Relaxed structures: Fm-3m Au(111) on P4/mmm K2PtCl4(001)

20 cells of Au(111) on 3 of K2PtCl4(001), with [1-21] along [110]; the film is strained by +1.8% and −2.1% in the plane and +0.3% along its normal. The learned potential PET-MAD placed the film on the substrate, for up to three pairs of terminations. DFT then relaxed up to 6 Å on each side of the interface, with the rest of the substrate held and the rest of the film rigid, and the same atoms of each slab alone.

The interface (Au100Cl60K30Pt15), relaxed in r2SCAN+rVV10:
205
Lattice="6.9727 6.9727 0 -13.9454 6.9727 0 0 0 46.08" pbc="T T F"
K -6.964 3.487 7.025
K 0.008 3.487 7.025
K -6.964 10.46 7.025
Cl -1.644 1.626 8.744
Cl -8.616 8.599 8.744
Cl -1.644 8.599 8.744
Cl -8.617 5.336 8.754
Cl -5.333 5.339 8.769
Cl -1.644 5.336 8.754
Cl 1.64 5.339 8.769
Cl 5.329 5.336 8.754
Pt -6.974 6.97 8.787
Pt -0.002 6.97 8.787
Pt 6.971 6.97 8.787
Cl -12.305 8.604 8.765
Cl -5.332 8.604 8.765
Cl 1.641 8.604 8.765
Cl -5.333 12.312 8.769
K -10.456 6.973 10.736
K -3.483 6.973 10.736
K 3.49 6.973 10.736
K -6.975 3.489 10.832
K -0.002 3.489 10.832
K -6.975 10.462 10.832
Pt 0 0 12.816
Cl -1.636 1.636 12.816
Cl 1.636 1.636 12.816
Cl -8.609 5.336 12.816
Cl -5.336 5.336 12.816
Cl -1.636 5.336 12.816
Cl 1.636 5.336 12.816
Cl 5.336 5.336 12.816
Pt -6.973 6.973 12.816
Pt 0 6.973 12.816
Cl -8.609 8.609 12.816
Cl -5.336 8.609 12.816
Cl -1.636 8.609 12.816
Cl 1.636 8.609 12.816
Cl -5.336 12.309 12.816
K -6.973 3.486 14.841
K 0 3.486 14.841
K -10.459 6.973 14.841
K -3.486 6.973 14.841
K 3.486 6.973 14.841
K -6.973 10.459 14.841
Pt 0 0 16.865
Cl -1.636 1.636 16.865
Cl 1.636 1.636 16.865
Cl -8.609 5.336 16.865
Cl -5.336 5.336 16.865
Cl -1.636 5.336 16.865
Cl 1.636 5.336 16.865
Cl 5.336 5.336 16.865
Pt -6.973 6.973 16.865
Pt 0 6.973 16.865
Cl -8.609 8.609 16.865
Cl -5.336 8.609 16.865
Cl -1.636 8.609 16.865
Cl 1.636 8.609 16.865
Cl -5.336 12.309 16.865
K -6.973 3.486 18.889
K 0 3.486 18.889
K -10.459 6.973 18.889
K -3.486 6.973 18.889
K 3.486 6.973 18.889
K -6.973 10.459 18.889
Pt 0 0 20.914
Cl -1.636 1.636 20.914
Cl 1.636 1.636 20.914
Cl -8.609 5.336 20.914
Cl -5.336 5.336 20.914
Cl -1.636 5.336 20.914
Cl 1.636 5.336 20.914
Cl 5.336 5.336 20.914
Pt -6.973 6.973 20.914
Pt 0 6.973 20.914
Cl -8.609 8.609 20.914
Cl -5.336 8.609 20.914
Cl -1.636 8.609 20.914
Cl 1.636 8.609 20.914
Cl -5.336 12.309 20.914
K -10.45 6.965 22.914
K -3.484 6.969 22.919
K 3.47 6.973 22.917
K 0.013 3.513 23.011
K -6.997 10.44 23
K -0.001 10.458 23.011
Cl 1.619 1.642 24.934
Cl -1.607 1.661 24.925
Pt 6.969 6.969 24.933
Cl -8.6 12.296 24.937
Cl -5.375 12.277 24.925
Cl -8.587 5.304 24.989
Cl -5.359 5.32 24.962
Cl -1.613 5.32 25
Cl 1.617 5.326 25.023
Pt -6.981 6.966 24.985
Pt 0 6.975 25.005
Cl -8.604 8.61 24.998
Cl -5.375 8.626 24.959
Cl -1.618 8.625 24.968
Cl 1.611 8.632 24.989
K -10.507 6.929 26.568
K -3.507 6.989 26.573
K 3.529 7.005 26.576
Au -0.793 2.336 29.394
Au 1.997 3.025 29.404
Au -5.674 3.731 29.396
Au -2.88 4.439 29.418
Au -0.093 5.122 29.385
Au -7.773 5.824 29.385
Au 5.495 6.518 29.432
Au -12.647 7.218 29.421
Au 0.618 7.913 29.38
Au -7.06 8.613 29.386
Au -4.273 9.301 29.423
Au -1.482 10.005 29.397
Au -9.15 10.713 29.407
Au -6.362 11.401 29.395
Au 2.686 5.803 29.491
Au -4.997 6.513 29.478
Au -2.154 7.219 29.496
Au -9.841 7.937 29.516
Au 3.392 8.633 29.476
Au -3.577 12.084 29.46
Au -0.293 0.782 31.817
Au -2.369 2.865 31.822
Au 0.415 3.57 31.8
Au 3.207 4.243 31.829
Au -7.256 4.268 31.799
Au -4.469 4.945 31.825
Au -1.675 5.641 31.829
Au -9.347 6.338 31.834
Au 1.093 6.36 31.82
Au 3.897 7.043 31.834
Au -6.579 7.058 31.821
Au -3.78 7.744 31.834
Au -11.459 8.445 31.831
Au -0.974 8.455 31.822
Au 1.795 9.144 31.819
Au -8.639 9.152 31.828
Au -5.862 9.843 31.806
Au -3.067 10.521 31.824
Au -7.95 11.93 31.813
Au -5.174 12.626 31.82
Au -1.872 1.296 34.171
Au 0.917 1.993 34.171
Au -3.964 3.387 34.171
Au -1.175 4.085 34.171
Au -8.845 4.782 34.171
Au 1.614 4.782 34.171
Au -6.056 5.479 34.171
Au 4.403 5.479 34.171
Au -3.267 6.176 34.171
Au -10.937 6.874 34.171
Au -0.478 6.874 34.171
Au -8.148 7.571 34.171
Au 2.311 7.571 34.171
Au -5.359 8.268 34.171
Au -2.569 8.966 34.171
Au -10.239 9.663 34.171
Au 0.22 9.663 34.171
Au -7.45 10.36 34.171
Au -4.661 11.057 34.171
Au -6.753 13.149 34.171
Au -3.492 1.765 36.549
Au -0.703 2.462 36.549
Au 2.086 3.159 36.549
Au -5.584 3.857 36.549
Au -2.795 4.554 36.549
Au -10.465 5.251 36.549
Au -0.006 5.251 36.549
Au -7.676 5.948 36.549
Au 2.783 5.948 36.549
Au -4.887 6.646 36.549
Au 5.572 6.646 36.549
Au -12.557 7.343 36.549
Au -2.097 7.343 36.549
Au -9.767 8.04 36.549
Au 0.692 8.04 36.549
Au -6.978 8.738 36.549
Au -4.189 9.435 36.549
Au -1.4 10.132 36.549
Au -9.07 10.829 36.549
Au -6.281 11.527 36.549
Au -0.231 0.845 38.984
Au -2.323 2.937 38.984
Au 0.466 3.634 38.984
Au -7.204 4.331 38.984
Au 3.255 4.331 38.984
Au -4.415 5.029 38.984
Au -1.625 5.726 38.984
Au -9.295 6.423 38.984
Au 1.164 6.423 38.984
Au -6.506 7.12 38.984
Au 3.953 7.12 38.984
Au -3.717 7.818 38.984
Au -11.387 8.515 38.984
Au -0.928 8.515 38.984
Au -8.598 9.212 38.984
Au 1.861 9.212 38.984
Au -5.809 9.909 38.984
Au -3.02 10.607 38.984
Au -7.901 12.001 38.984
Au -5.112 12.699 38.984

The strained slab of Fm-3m Au(111) alone (Au100), relaxed in r2SCAN+rVV10:
100
Lattice="6.9727 6.9727 0 -13.9454 6.9727 0 0 0 23.04" pbc="T T F"
Au -0.798 2.314 6.791
Au 1.991 3.012 6.791
Au -5.679 3.709 6.79
Au -2.89 4.407 6.791
Au -0.101 5.103 6.791
Au -7.771 5.801 6.791
Au 2.688 5.801 6.791
Au -4.982 6.498 6.791
Au 5.477 6.498 6.791
Au -12.652 7.195 6.791
Au -2.193 7.196 6.791
Au -9.863 7.893 6.791
Au 0.596 7.892 6.791
Au -7.073 8.59 6.791
Au 3.385 8.59 6.791
Au -4.285 9.287 6.791
Au -1.495 9.984 6.791
Au -9.166 10.682 6.791
Au -6.377 11.379 6.791
Au -3.587 12.076 6.791
Au -0.308 0.739 9.178
Au -2.399 2.83 9.178
Au 0.39 3.528 9.178
Au -7.28 4.225 9.178
Au 3.179 4.225 9.178
Au -4.491 4.922 9.178
Au -1.702 5.619 9.178
Au -9.372 6.317 9.178
Au 1.087 6.317 9.178
Au -6.583 7.014 9.178
Au 3.876 7.014 9.178
Au -3.794 7.711 9.178
Au -11.464 8.409 9.178
Au -1.005 8.409 9.178
Au -8.675 9.106 9.178
Au 1.785 9.106 9.178
Au -5.885 9.803 9.178
Au -3.096 10.5 9.178
Au -7.977 11.895 9.178
Au -5.188 12.592 9.178
Au -1.906 1.249 11.525
Au 0.883 1.946 11.525
Au -3.998 3.341 11.525
Au -1.209 4.038 11.525
Au -8.879 4.736 11.525
Au 1.581 4.736 11.525
Au -6.09 5.433 11.525
Au 4.37 5.433 11.525
Au -3.3 6.13 11.525
Au -10.97 6.827 11.525
Au -0.511 6.827 11.525
Au -8.181 7.525 11.525
Au 2.278 7.525 11.525
Au -5.392 8.222 11.525
Au -2.603 8.919 11.525
Au -10.273 9.616 11.525
Au 0.186 9.616 11.525
Au -7.484 10.314 11.525
Au -4.695 11.011 11.525
Au -6.787 13.103 11.525
Au -0.737 2.416 13.903
Au 2.053 3.113 13.903
Au -5.617 3.81 13.903
Au -2.828 4.507 13.903
Au -0.039 5.205 13.903
Au -7.709 5.902 13.903
Au 2.75 5.902 13.903
Au -4.92 6.599 13.903
Au 5.539 6.599 13.903
Au -12.59 7.296 13.903
Au -2.131 7.296 13.903
Au -9.801 7.994 13.903
Au 0.658 7.994 13.903
Au -7.012 8.691 13.903
Au 3.447 8.691 13.903
Au -4.223 9.388 13.903
Au -1.434 10.086 13.903
Au -9.104 10.783 13.903
Au -6.315 11.48 13.903
Au -3.526 12.177 13.903
Au -0.264 0.798 16.339
Au -2.356 2.89 16.339
Au 0.433 3.587 16.339
Au -7.237 4.285 16.339
Au 3.222 4.285 16.339
Au -4.448 4.982 16.339
Au -1.659 5.679 16.339
Au -9.329 6.377 16.339
Au 1.13 6.377 16.339
Au -6.54 7.074 16.339
Au 3.919 7.074 16.339
Au -3.751 7.771 16.339
Au -11.421 8.469 16.339
Au -0.962 8.469 16.339
Au -8.632 9.166 16.339
Au 1.827 9.166 16.339
Au -5.843 9.863 16.339
Au -3.054 10.56 16.339
Au -7.934 11.955 16.339
Au -5.145 12.652 16.339
